Relaxed structures: CaV2Ga4

One point defect at a time was put into CaV2Ga4: V-on-Ca antisite; V vacancy; Ca-on-Ga antisite. The perfect cell has 28 atoms. Its lattice was held, and the atoms relaxed.

CaV2Ga4 (I4/mmm), relaxed in PBEsol:
{"group": "I4/mmm", "cell": {"a": 6.601, "c": 5.111}, "sites": [["Ca", "2a", 0, 0, 0], ["Ga", "8h", 0.2006, 0.2006, 0.5], ["V", "4d", 0, 0.5, 0.25]]}

A neutral V-on-Ca antisite in CaV2Ga4 (I4/mmm), 28-atom cell, spin-polarized, relaxed in r2SCAN (doubtful):
{"group": "I4/mmm", "cell": {"a": 9.403, "c": 10.28}, "sites": [["Ca", "2b", 0, 0, 0.5], ["Ca", "4d", 0, 0.5, 0.25], ["Ga", "8i", 0, 0.2892, 0], ["Ga", "8j", 0, 0.3014, 0.5], ["Ga", "16n", 0, 0.1958, 0.2468], ["V", "2a", 0, 0, 0], ["V", "16m", 0.2494, 0.2494, 0.1252]]}

A neutral V-on-Ca antisite in CaV2Ga4 (I4/mmm), 28-atom cell, spin-polarized, relaxed in PBEsol:
{"group": "I4/mmm", "cell": {"a": 9.336, "c": 10.222}, "sites": [["Ca", "2b", 0, 0, 0.5], ["Ca", "4d", 0, 0.5, 0.25], ["Ga", "8i", 0, 0.2854, 0], ["Ga", "8j", 0, 0.3017, 0.5], ["Ga", "16n", 0, 0.197, 0.2472], ["V", "2a", 0, 0, 0], ["V", "16m", 0.2489, 0.2489, 0.1256]]}

A neutral V vacancy in CaV2Ga4 (I4/mmm), 28-atom cell, spin-polarized, relaxed in r2SCAN (doubtful):
{"group": "I-42m", "cell": {"a": 9.403, "c": 10.28}, "sites": [["Ca", "8i", 0.2493, 0.2493, 0.8754], ["Ga", "16j", 0.0528, 0.2499, 0.1276], ["Ga", "16j", 0.0559, 0.2489, 0.6219], ["V", "2a", 0, 0, 0], ["V", "4c", 0, 0.5, 0], ["V", "4d", 0, 0.5, 0.25], ["V", "4e", 0, 0, 0.2512]]}

A neutral V vacancy in CaV2Ga4 (I4/mmm), 28-atom cell, spin-polarized, relaxed in PBEsol (doubtful):
{"group": "I-42m", "cell": {"a": 9.336, "c": 10.222}, "sites": [["Ca", "8i", 0.2497, 0.2497, 0.8742], ["Ga", "16j", 0.0512, 0.2503, 0.1257], ["Ga", "16j", 0.0539, 0.2489, 0.6234], ["V", "2a", 0, 0, 0], ["V", "4c", 0, 0.5, 0], ["V", "4d", 0, 0.5, 0.25], ["V", "4e", 0, 0, 0.2478]]}

A neutral Ca-on-Ga antisite in CaV2Ga4 (I4/mmm), 28-atom cell, relaxed in r2SCAN:
{"group": "Imm2", "cell": {"a": 9.403, "b": 10.28, "c": 9.403}, "sites": [["Ca", "2a", 0, 0, 0.2989], ["Ca", "2a", 0, 0, 0.9857], ["Ca", "2b", 0, 0.5, 0.0007], ["Ca", "4d", 0, 0.2553, 0.5013], ["Ga", "2a", 0, 0, 0.6856], ["Ga", "2b", 0, 0.5, 0.3017], ["Ga", "2b", 0, 0.5, 0.7023], ["Ga", "4c", 0.2028, 0.5, 0.5039], ["Ga", "4c", 0.2098, 0, 0.5059], ["Ga", "4d", 0, 0.246, 0.7996], ["Ga", "4d", 0, 0.2571, 0.1965], ["Ga", "8e", 0.2007, 0.2522, 0.0021], ["V", "8e", 0.2386, 0.3683, 0.7482], ["V", "8e", 0.2494, 0.3744, 0.2524]]}

A neutral Ca-on-Ga antisite in CaV2Ga4 (I4/mmm), 28-atom cell, relaxed in PBEsol:
{"group": "Imm2", "cell": {"a": 9.336, "b": 10.222, "c": 9.336}, "sites": [["Ca", "2a", 0, 0, 0.2971], ["Ca", "2a", 0, 0, 0.9843], ["Ca", "2b", 0, 0.5, 0.0014], ["Ca", "4d", 0, 0.2546, 0.5017], ["Ga", "2a", 0, 0, 0.6849], ["Ga", "2b", 0, 0.5, 0.3028], ["Ga", "2b", 0, 0.5, 0.7027], ["Ga", "4c", 0.2018, 0.5, 0.5034], ["Ga", "4c", 0.2094, 0, 0.5051], ["Ga", "4d", 0, 0.2466, 0.8003], ["Ga", "4d", 0, 0.2575, 0.197], ["Ga", "8e", 0.2, 0.2517, 0.0021], ["V", "8e", 0.2396, 0.3689, 0.7484], ["V", "8e", 0.2494, 0.3748, 0.2525]]}
